Relaxed structures from a DFT study of one impact of a neutral 25 eV Ar atom on bare Si(100), with buckled dimers (p(2×2)); incident along the normal, aimed at a point 0.1 Å from the highest Si atom, on a line that passes 0.10 Å from Si at the top and 1.82 Å from Si 1.4 Å below the top

They can include metastable forms, forms that only their symmetry keeps from distorting, and reference structures, such as a clean host or a free molecule. Many lattices were held, and may come from another functional. Learned potentials proposed many of the starting structures, and made any amorphous part.

A slab after an impact (32 H and 144 Si atoms), relaxed in r2SCAN with the first 64 atoms held:
176
Lattice="10.8715 10.8715 0 -10.8715 10.8715 0 0 0 25.9" pbc="T T F"
H -1.903 3.509 2
H 3.515 3.532 2.007
H -0.791 4.62 2
H 4.622 4.638 2.007
H -4.622 6.233 2.007
H 0.791 6.251 2
H -3.515 7.339 2.007
H 1.903 7.362 2
H -7.338 8.945 2
H 3.533 8.945 2
H -1.92 8.968 2.007
H 8.951 8.968 2.007
H -6.227 10.056 2
H -0.814 10.074 2.007
H 4.644 10.056 2
H 10.057 10.074 2.007
H -10.057 11.669 2.007
H -4.644 11.687 2
H 0.814 11.669 2.007
H 6.227 11.687 2
H -8.951 12.775 2.007
H -3.533 12.798 2
H 1.92 12.775 2.007
H 7.338 12.798 2
H -1.903 14.381 2
H 3.515 14.404 2.007
H -0.791 15.492 2
H 4.621 15.51 2.007
H -4.622 17.105 2.007
H 0.791 17.123 2
H -3.515 18.211 2.007
H 1.903 18.234 2
Si 0 0 2.928
Si -2.718 2.718 2.928
Si 2.718 2.718 2.928
Si -5.436 5.436 2.928
Si 0 5.436 2.928
Si 5.436 5.436 2.928
Si -8.154 8.154 2.928
Si -2.718 8.154 2.928
Si 2.718 8.154 2.928
Si 8.154 8.154 2.928
Si -5.436 10.872 2.928
Si 0 10.872 2.928
Si 5.436 10.872 2.928
Si -2.718 13.589 2.928
Si 2.718 13.589 2.928
Si 0 16.307 2.928
Si -1.359 1.359 4.287
Si -4.077 4.077 4.287
Si 1.359 4.077 4.287
Si -6.795 6.795 4.287
Si -1.359 6.795 4.287
Si 4.077 6.795 4.287
Si -9.513 9.513 4.287
Si -4.077 9.513 4.287
Si 1.359 9.513 4.287
Si 6.795 9.513 4.287
Si -6.795 12.231 4.287
Si -1.359 12.231 4.287
Si 4.077 12.231 4.287
Si -4.077 14.948 4.287
Si 1.359 14.948 4.287
Si -1.359 17.666 4.287
Si -2.718 5.448 5.62
Si 0.012 8.139 5.626
Si -8.16 10.878 5.621
Si -2.715 10.861 5.65
Si 2.728 10.878 5.645
Si -5.433 13.586 5.622
Si 5.426 13.584 5.634
Si -2.724 16.302 5.619
Si 0.005 19.026 5.614
Si -0.001 2.722 5.655
Si 2.722 5.427 5.657
Si -5.451 8.17 5.653
Si 5.436 8.157 5.665
Si 8.152 10.868 5.658
Si 0.003 13.588 5.661
Si 2.716 16.303 5.658
Si -1.356 4.125 6.984
Si -4.049 6.812 6.971
Si 1.355 6.799 7.003
Si -6.852 9.522 7
Si -1.337 9.478 6.981
Si 4.063 9.526 7.028
Si -9.497 12.217 6.989
Si -4.11 12.221 6.978
Si 1.381 12.215 7.022
Si 6.779 12.254 7.002
Si -6.775 14.923 6.994
Si -1.403 14.942 6.99
Si 4.096 14.936 7.01
Si -4.069 17.629 6.994
Si 1.329 17.677 6.986
Si -1.332 20.364 6.985
Si -2.751 2.788 8.301
Si -5.424 5.471 8.3
Si -10.845 10.847 8.338
Si 0.035 10.815 8.329
Si -5.493 10.888 8.336
Si -8.127 13.562 8.346
Si -2.764 13.57 8.335
Si -0.085 16.359 8.314
Si -2.637 18.938 8.322
Si -0.011 5.471 8.382
Si -2.677 8.127 8.36
Si 2.727 8.142 8.364
Si 5.512 10.819 8.375
Si 2.665 13.658 8.384
Si -5.394 16.246 8.361
Si 2.619 19.066 8.365
Si -1.308 1.456 9.531
Si 1.427 4.115 9.638
Si -6.819 6.826 9.58
Si 4.152 6.796 9.642
Si -4.096 9.512 9.592
Si 6.949 9.482 9.608
Si -1.371 12.17 9.579
Si 1.266 15.028 9.628
Si -4.063 4.167 9.694
Si -1.339 6.81 9.834
Si 1.377 9.486 9.761
Si -6.838 12.199 9.785
Si -4.096 14.873 9.796
Si -1.379 17.614 9.786
Si 1.257 20.361 9.846
Si 4.957 11.462 10.602
Si 3.117 13.17 10.687
Si 0.014 2.769 10.901
Si -5.467 8.169 10.901
Si -2.722 10.841 10.924
Si 8.191 11.049 10.897
Si -0.002 13.498 10.904
Si 2.695 16.376 10.939
Si 2.805 5.446 10.983
Si 5.568 8.121 10.962
Si -2.719 16.215 11.149
Si -2.737 5.455 11.195
Si 0.049 8.155 11.234
Si -8.216 10.848 11.185
Si -5.47 13.521 11.198
Si 5.527 13.821 11.222
Si 2.686 10.733 11.288
Si -0.195 19.04 11.257
Si 1.168 1.376 12.38
Si -1.349 3.956 12.415
Si -4.26 6.822 12.423
Si -6.68 9.519 12.414
Si -4.102 12.038 12.441
Si -1.219 14.867 12.391
Si 3.928 3.975 12.499
Si 1.579 6.803 12.488
Si 4.154 9.249 12.53
Si 8.801 9.333 12.492
Si -1.365 9.635 12.456
Si 6.132 10.479 12.503
Si 1.156 12.116 12.497
Si 7.069 12.55 12.461
Si 4.132 15.259 12.485
Si 1.284 17.575 12.457
Si -3.95 17.749 12.453
Si 2.166 14.145 12.898
Si 9.844 11.376 13.043
Si 0.713 4.744 13.095
Si 4.838 6.04 13.122
Si -3.44 8.863 13.116
Si -2.05 12.844 13.139
Si 3.346 18.367 13.157
Si 0.591 15.67 13.693
Si 2.128 3.066 13.825
Si -5.015 10.394 13.882
Si -0.53 11.269 13.935
Si -2.173 2.357 13.982
Si -5.892 6.027 13.955
Si 3.285 7.578 13.964
